Relaxed structures from a DFT study of H2 adsorbed on AlN(0001), with NH2 on three in four of the top Al atoms and NH3 on the rest

They can include metastable forms and reference structures, such as a clean host or a free molecule. Learned potentials proposed many of the starting structures, and made any amorphous part.

A slab (Al48H38N60), relaxed in r2SCAN+rVV10 with the first 57 atoms held:
146
Lattice="10.7517 0 0 -5.3759 9.3113 0 0 0 29" pbc="T T F"
H 1.787 0.009 5
H -0.886 1.552 5
H 1.786 3.095 5
H 7.163 3.113 5
H 4.49 4.656 5
H 1.787 6.216 5
H 7.163 6.199 5
H -0.885 7.759 5
H 1.787 9.303 5
N 7.169 0.002 6.022
N 4.48 1.552 6.023
N 9.854 1.552 6.022
N 1.793 3.106 6.022
N 7.169 3.103 6.022
N -0.896 4.656 6.023
N 4.478 4.656 6.022
N -3.583 6.209 6.023
N 1.793 6.206 6.022
N -0.897 7.76 6.023
N 4.48 7.759 6.023
N -3.583 9.31 6.023
Al 3.621 0.063 6.587
Al 0.896 1.552 6.617
Al 6.199 1.552 6.587
Al 3.62 3.041 6.587
Al -1.755 3.167 6.587
Al 0.823 4.656 6.587
Al 6.272 4.656 6.617
Al -1.755 6.144 6.587
Al 3.62 6.271 6.587
Al 0.896 7.76 6.617
Al 6.199 7.759 6.587
Al 3.621 9.248 6.587
N 3.584 0 8.482
N 8.96 0 8.482
N 0.896 1.552 8.482
N 6.272 1.552 8.482
N -1.792 3.104 8.482
N 3.584 3.104 8.482
N 0.896 4.656 8.482
N 6.272 4.656 8.482
N -1.792 6.207 8.482
N 3.584 6.207 8.482
N -4.48 7.759 8.482
N 0.896 7.759 8.482
Al 1.792 0 9.07
Al 7.168 0 9.07
Al -0.896 1.552 9.07
Al 4.48 1.552 9.07
Al 1.792 3.104 9.07
Al 7.168 3.104 9.07
Al -0.896 4.656 9.07
Al 4.48 4.656 9.07
Al -3.584 6.207 9.07
Al 1.792 6.207 9.07
Al -0.896 7.759 9.07
Al 4.48 7.759 9.07
N 1.791 0.007 10.945
N 7.162 6.203 10.945
N -0.889 7.757 10.945
N -0.893 1.549 10.951
N 4.48 1.554 10.958
N 1.787 3.103 10.951
N 7.169 3.108 10.951
N -0.895 4.654 10.958
N 4.483 4.652 10.951
N 1.794 6.212 10.951
N 4.478 7.759 10.958
N 1.788 9.31 10.951
Al 8.954 0.003 11.567
Al 0.895 1.554 11.582
Al 6.278 1.556 11.566
Al 3.576 3.107 11.566
Al 8.96 3.097 11.567
Al 0.903 4.661 11.567
Al 6.271 4.654 11.582
Al -1.798 6.211 11.553
Al 3.585 6.199 11.567
Al -4.473 7.762 11.553
Al 0.898 7.759 11.582
Al -1.792 9.304 11.552
N -1.805 6.212 13.428
N -4.47 7.768 13.427
N -1.789 9.298 13.427
N 0.896 1.554 13.46
N 6.275 1.564 13.451
N -1.783 3.095 13.451
N 3.564 3.099 13.452
N 0.902 4.675 13.452
N 6.27 4.654 13.461
N 3.598 6.193 13.452
N 0.898 7.759 13.461
N 3.572 9.308 13.451
Al 4.474 1.544 13.968
Al -0.9 4.665 13.97
Al 4.489 7.758 13.969
Al 1.802 0.004 14.061
Al 7.155 0.005 14.089
Al 9.858 1.538 14.089
Al 1.768 3.111 14.084
Al 7.179 3.113 14.089
Al 4.486 4.631 14.085
Al 1.81 6.225 14.085
Al 7.159 6.213 14.063
Al -0.897 7.749 14.063
N 1.873 0.097 15.924
N 7.005 0.055 15.932
N 9.89 1.382 15.933
N 4.422 1.465 15.899
N 1.578 3.164 15.926
N 7.297 3.217 15.932
N 4.532 4.44 15.927
N -0.941 4.749 15.901
N 7.037 6.23 15.924
N 1.951 6.361 15.927
N -0.851 7.635 15.924
N 4.581 7.75 15.901
H 1.019 0.559 16.234
H 5.209 0.881 16.209
H 3.518 1.022 16.171
H -1.841 4.359 16.211
H 7.06 5.261 16.239
H -0.871 5.753 16.174
H 5.416 7.188 16.174
H -0.026 8.142 16.241
H 4.691 8.723 16.212
H 4.515 2.413 16.271
H -0.167 4.191 16.27
H 3.71 7.356 16.267
H 7.176 0.919 16.424
H 9.056 1.099 16.424
H 7.959 2.636 16.424
H 1.785 4.033 16.398
H 3.677 4.182 16.398
H 2.598 5.744 16.398
H -2.929 6.658 16.401
H -1.617 8.097 16.402
H -3.529 8.51 16.393
H -0.353 2.076 16.466
H 1.885 2.395 16.506
H 6.442 3.31 16.465
H 5.045 5.091 16.507
H 1.129 6.481 16.504
H 1.974 8.579 16.465
H 2.47 1.043 18.458
H 2.613 1.418 19.085

A slab (Al48H38N60), relaxed in r2SCAN+rVV10 with the first 57 atoms held:
146
Lattice="10.7517 0 0 -5.3759 9.3113 0 0 0 29" pbc="T T F"
H 1.787 0.009 5
H -0.886 1.552 5
H 1.786 3.095 5
H 7.163 3.113 5
H 4.49 4.656 5
H 1.787 6.216 5
H 7.163 6.199 5
H -0.885 7.759 5
H 1.787 9.303 5
N 7.169 0.002 6.022
N 4.48 1.552 6.023
N 9.854 1.552 6.022
N 1.793 3.106 6.022
N 7.169 3.103 6.022
N -0.896 4.656 6.023
N 4.478 4.656 6.022
N -3.583 6.209 6.023
N 1.793 6.206 6.022
N -0.897 7.76 6.023
N 4.48 7.759 6.023
N -3.583 9.31 6.023
Al 3.621 0.063 6.587
Al 0.896 1.552 6.617
Al 6.199 1.552 6.587
Al 3.62 3.041 6.587
Al -1.755 3.167 6.587
Al 0.823 4.656 6.587
Al 6.272 4.656 6.617
Al -1.755 6.144 6.587
Al 3.62 6.271 6.587
Al 0.896 7.76 6.617
Al 6.199 7.759 6.587
Al 3.621 9.248 6.587
N 3.584 0 8.482
N 8.96 0 8.482
N 0.896 1.552 8.482
N 6.272 1.552 8.482
N -1.792 3.104 8.482
N 3.584 3.104 8.482
N 0.896 4.656 8.482
N 6.272 4.656 8.482
N -1.792 6.207 8.482
N 3.584 6.207 8.482
N -4.48 7.759 8.482
N 0.896 7.759 8.482
Al 1.792 0 9.07
Al 7.168 0 9.07
Al -0.896 1.552 9.07
Al 4.48 1.552 9.07
Al 1.792 3.104 9.07
Al 7.168 3.104 9.07
Al -0.896 4.656 9.07
Al 4.48 4.656 9.07
Al -3.584 6.207 9.07
Al 1.792 6.207 9.07
Al -0.896 7.759 9.07
Al 4.48 7.759 9.07
N 1.791 0.007 10.945
N 7.162 6.203 10.945
N -0.889 7.757 10.945
N -0.893 1.549 10.951
N 4.48 1.554 10.958
N 1.787 3.103 10.951
N 7.169 3.108 10.951
N -0.894 4.654 10.958
N 4.483 4.652 10.951
N 1.794 6.212 10.951
N 4.478 7.759 10.958
N 1.788 9.31 10.951
Al 8.954 0.003 11.567
Al 0.895 1.554 11.582
Al 6.278 1.556 11.566
Al 3.576 3.107 11.566
Al 8.96 3.097 11.567
Al 0.903 4.661 11.567
Al 6.271 4.654 11.582
Al -1.798 6.212 11.553
Al 3.585 6.199 11.567
Al -4.473 7.762 11.553
Al 0.898 7.759 11.582
Al -1.792 9.304 11.552
N -1.804 6.212 13.428
N -4.47 7.768 13.427
N -1.789 9.298 13.427
N 0.896 1.554 13.46
N 6.275 1.564 13.451
N -1.783 3.095 13.451
N 3.564 3.099 13.451
N 0.902 4.675 13.452
N 6.27 4.654 13.461
N 3.598 6.193 13.452
N 0.898 7.759 13.461
N 3.572 9.308 13.451
Al 4.474 1.544 13.968
Al -0.9 4.665 13.97
Al 4.489 7.758 13.969
Al 1.802 0.004 14.061
Al 7.155 0.005 14.089
Al 9.858 1.538 14.089
Al 1.768 3.111 14.084
Al 7.179 3.113 14.089
Al 4.486 4.631 14.085
Al 1.81 6.225 14.085
Al 7.159 6.213 14.063
Al -0.897 7.749 14.063
N 1.873 0.098 15.924
N 7.005 0.056 15.932
N 9.89 1.382 15.933
N 4.422 1.465 15.898
N 1.579 3.164 15.926
N 7.297 3.217 15.932
N 4.532 4.44 15.927
N -0.941 4.749 15.901
N 7.037 6.23 15.924
N 1.951 6.361 15.927
N -0.851 7.636 15.924
N 4.581 7.75 15.901
H 1.019 0.559 16.235
H 5.209 0.882 16.209
H 3.518 1.022 16.17
H -1.841 4.359 16.211
H 7.06 5.261 16.24
H -0.871 5.753 16.174
H 5.415 7.187 16.174
H -0.026 8.142 16.241
H 4.691 8.723 16.212
H 4.515 2.413 16.271
H -0.167 4.191 16.27
H 3.71 7.357 16.267
H 7.176 0.919 16.424
H 9.056 1.099 16.424
H 7.959 2.637 16.424
H 1.785 4.033 16.398
H 3.677 4.182 16.398
H 2.598 5.745 16.398
H -2.93 6.658 16.402
H -1.616 8.096 16.402
H -3.529 8.511 16.393
H -0.354 2.076 16.466
H 1.885 2.395 16.506
H 6.442 3.31 16.465
H 5.045 5.091 16.507
H 1.129 6.481 16.505
H 1.974 8.579 16.465
H 2.51 1.012 18.462
H 2.673 1.368 19.096

A slab (Al48H38N60), relaxed in r2SCAN+rVV10 with the first 57 atoms held:
146
Lattice="10.7517 0 0 -5.3759 9.3113 0 0 0 29" pbc="T T F"
H 1.787 0.009 5
H -0.886 1.552 5
H 1.786 3.095 5
H 7.163 3.113 5
H 4.49 4.656 5
H 1.787 6.216 5
H 7.163 6.199 5
H -0.885 7.759 5
H 1.787 9.303 5
N 7.169 0.002 6.022
N 4.48 1.552 6.023
N 9.854 1.552 6.022
N 1.793 3.106 6.022
N 7.169 3.103 6.022
N -0.896 4.656 6.023
N 4.478 4.656 6.022
N -3.583 6.209 6.023
N 1.793 6.206 6.022
N -0.897 7.76 6.023
N 4.48 7.759 6.023
N -3.583 9.31 6.023
Al 3.621 0.063 6.587
Al 0.896 1.552 6.617
Al 6.199 1.552 6.587
Al 3.62 3.041 6.587
Al -1.755 3.167 6.587
Al 0.823 4.656 6.587
Al 6.272 4.656 6.617
Al -1.755 6.144 6.587
Al 3.62 6.271 6.587
Al 0.896 7.76 6.617
Al 6.199 7.759 6.587
Al 3.621 9.248 6.587
N 3.584 0 8.482
N 8.96 0 8.482
N 0.896 1.552 8.482
N 6.272 1.552 8.482
N -1.792 3.104 8.482
N 3.584 3.104 8.482
N 0.896 4.656 8.482
N 6.272 4.656 8.482
N -1.792 6.207 8.482
N 3.584 6.207 8.482
N -4.48 7.759 8.482
N 0.896 7.759 8.482
Al 1.792 0 9.07
Al 7.168 0 9.07
Al -0.896 1.552 9.07
Al 4.48 1.552 9.07
Al 1.792 3.104 9.07
Al 7.168 3.104 9.07
Al -0.896 4.656 9.07
Al 4.48 4.656 9.07
Al -3.584 6.207 9.07
Al 1.792 6.207 9.07
Al -0.896 7.759 9.07
Al 4.48 7.759 9.07
N 1.791 0.007 10.945
N 7.163 6.203 10.945
N -0.889 7.757 10.945
N -0.893 1.549 10.951
N 4.48 1.554 10.958
N 1.787 3.103 10.951
N 7.169 3.108 10.951
N -0.894 4.654 10.958
N 4.483 4.651 10.951
N 1.794 6.212 10.951
N 4.478 7.759 10.958
N 1.788 9.31 10.951
Al 8.954 0.003 11.567
Al 0.895 1.554 11.582
Al 6.278 1.556 11.566
Al 3.576 3.107 11.566
Al 8.96 3.097 11.567
Al 0.903 4.661 11.567
Al 6.271 4.654 11.582
Al -1.798 6.211 11.553
Al 3.585 6.199 11.567
Al -4.473 7.762 11.552
Al 0.898 7.759 11.582
Al -1.792 9.304 11.552
N -1.805 6.212 13.428
N -4.47 7.768 13.427
N -1.789 9.298 13.427
N 0.896 1.554 13.46
N 6.275 1.563 13.451
N -1.783 3.095 13.451
N 3.564 3.099 13.451
N 0.902 4.675 13.452
N 6.27 4.654 13.461
N 3.598 6.193 13.452
N 0.898 7.759 13.461
N 3.572 9.308 13.451
Al 4.474 1.544 13.968
Al -0.9 4.664 13.97
Al 4.489 7.758 13.969
Al 1.801 0.004 14.061
Al 7.155 0.004 14.089
Al 9.858 1.538 14.089
Al 1.768 3.11 14.085
Al 7.179 3.113 14.089
Al 4.486 4.631 14.085
Al 1.81 6.225 14.085
Al 7.159 6.213 14.063
Al -0.897 7.749 14.063
N 1.873 0.096 15.923
N 7.005 0.055 15.932
N 9.89 1.382 15.933
N 4.422 1.464 15.898
N 1.579 3.163 15.927
N 7.297 3.216 15.932
N 4.533 4.44 15.927
N -0.941 4.749 15.901
N 7.037 6.23 15.924
N 1.951 6.361 15.927
N -0.851 7.635 15.924
N 4.581 7.75 15.9
H 1.019 0.558 16.234
H 5.21 0.881 16.209
H 3.519 1.021 16.17
H -1.841 4.359 16.211
H 7.06 5.261 16.239
H -0.871 5.753 16.174
H 5.415 7.187 16.174
H -0.026 8.141 16.241
H 4.691 8.723 16.212
H 4.515 2.413 16.271
H -0.167 4.191 16.27
H 3.71 7.356 16.267
H 7.176 0.918 16.425
H 9.056 1.099 16.424
H 7.959 2.636 16.424
H 1.785 4.032 16.399
H 3.677 4.181 16.398
H 2.598 5.744 16.398
H -2.929 6.657 16.402
H -1.617 8.096 16.402
H -3.53 8.509 16.391
H -0.353 2.076 16.466
H 1.886 2.394 16.507
H 6.442 3.309 16.465
H 5.045 5.091 16.507
H 1.129 6.48 16.505
H 1.974 8.578 16.465
H 2.541 0.912 18.458
H 2.719 1.217 19.114

A slab (Al48H38N60), relaxed in r2SCAN+rVV10 with the first 57 atoms held:
146
Lattice="10.7517 0 0 -5.3759 9.3113 0 0 0 29" pbc="T T F"
H 1.787 0.009 5
H -0.886 1.552 5
H 1.786 3.095 5
H 7.163 3.113 5
H 4.49 4.656 5
H 1.787 6.216 5
H 7.163 6.199 5
H -0.885 7.759 5
H 1.787 9.303 5
N 7.169 0.002 6.022
N 4.48 1.552 6.023
N 9.854 1.552 6.022
N 1.793 3.106 6.022
N 7.169 3.103 6.022
N -0.896 4.656 6.023
N 4.478 4.656 6.022
N -3.583 6.209 6.023
N 1.793 6.206 6.022
N -0.897 7.76 6.023
N 4.48 7.759 6.023
N -3.583 9.31 6.023
Al 3.621 0.063 6.587
Al 0.896 1.552 6.617
Al 6.199 1.552 6.587
Al 3.62 3.041 6.587
Al -1.755 3.167 6.587
Al 0.823 4.656 6.587
Al 6.272 4.656 6.617
Al -1.755 6.144 6.587
Al 3.62 6.271 6.587
Al 0.896 7.76 6.617
Al 6.199 7.759 6.587
Al 3.621 9.248 6.587
N 3.584 0 8.482
N 8.96 0 8.482
N 0.896 1.552 8.482
N 6.272 1.552 8.482
N -1.792 3.104 8.482
N 3.584 3.104 8.482
N 0.896 4.656 8.482
N 6.272 4.656 8.482
N -1.792 6.207 8.482
N 3.584 6.207 8.482
N -4.48 7.759 8.482
N 0.896 7.759 8.482
Al 1.792 0 9.07
Al 7.168 0 9.07
Al -0.896 1.552 9.07
Al 4.48 1.552 9.07
Al 1.792 3.104 9.07
Al 7.168 3.104 9.07
Al -0.896 4.656 9.07
Al 4.48 4.656 9.07
Al -3.584 6.207 9.07
Al 1.792 6.207 9.07
Al -0.896 7.759 9.07
Al 4.48 7.759 9.07
N 1.791 0.007 10.945
N 7.162 6.203 10.945
N -0.889 7.757 10.945
N -0.892 1.549 10.951
N 4.48 1.554 10.958
N 1.787 3.103 10.951
N 7.169 3.108 10.951
N -0.895 4.654 10.958
N 4.483 4.652 10.951
N 1.794 6.212 10.951
N 4.478 7.759 10.958
N 1.788 9.31 10.951
Al 8.954 0.003 11.567
Al 0.895 1.554 11.582
Al 6.278 1.556 11.567
Al 3.576 3.107 11.567
Al 8.96 3.097 11.566
Al 0.903 4.661 11.566
Al 6.271 4.654 11.582
Al -1.798 6.211 11.553
Al 3.585 6.199 11.567
Al -4.473 7.762 11.553
Al 0.898 7.759 11.582
Al -1.792 9.304 11.553
N -1.805 6.212 13.427
N -4.47 7.768 13.428
N -1.789 9.298 13.427
N 0.896 1.554 13.461
N 6.275 1.564 13.451
N -1.783 3.095 13.451
N 3.564 3.099 13.452
N 0.902 4.675 13.451
N 6.27 4.654 13.461
N 3.598 6.193 13.452
N 0.898 7.759 13.46
N 3.572 9.308 13.451
Al 4.474 1.544 13.969
Al -0.9 4.664 13.968
Al 4.49 7.758 13.969
Al 1.801 0.004 14.063
Al 7.154 0.005 14.089
Al 9.858 1.538 14.088
Al 1.768 3.111 14.085
Al 7.179 3.113 14.089
Al 4.486 4.631 14.085
Al 1.81 6.225 14.085
Al 7.159 6.213 14.063
Al -0.897 7.749 14.061
N 1.877 0.102 15.924
N 7.004 0.055 15.932
N 9.889 1.383 15.932
N 4.421 1.469 15.9
N 1.579 3.166 15.927
N 7.297 3.218 15.932
N 4.533 4.441 15.927
N -0.942 4.749 15.898
N 7.038 6.231 15.924
N 1.951 6.362 15.927
N -0.852 7.64 15.924
N 4.584 7.752 15.901
H 1.026 0.567 16.239
H 5.209 0.887 16.212
H 3.517 1.028 16.174
H -1.841 4.359 16.209
H 7.064 5.263 16.241
H -0.874 5.753 16.171
H 5.418 7.189 16.174
H -0.025 8.149 16.235
H 4.696 8.726 16.21
H 4.516 2.421 16.267
H -0.168 4.194 16.271
H 3.713 7.36 16.27
H 7.176 0.92 16.423
H 9.055 1.1 16.424
H 7.959 2.637 16.425
H 1.783 4.036 16.398
H 3.675 4.189 16.398
H 2.599 5.749 16.399
H -2.932 6.663 16.402
H -1.617 8.112 16.393
H -3.521 8.52 16.402
H -0.354 2.078 16.465
H 1.887 2.396 16.506
H 6.442 3.312 16.465
H 5.048 5.093 16.504
H 1.131 6.482 16.506
H 1.975 8.58 16.466
H -0.442 6.632 18.471
H -0.251 6.313 19.117
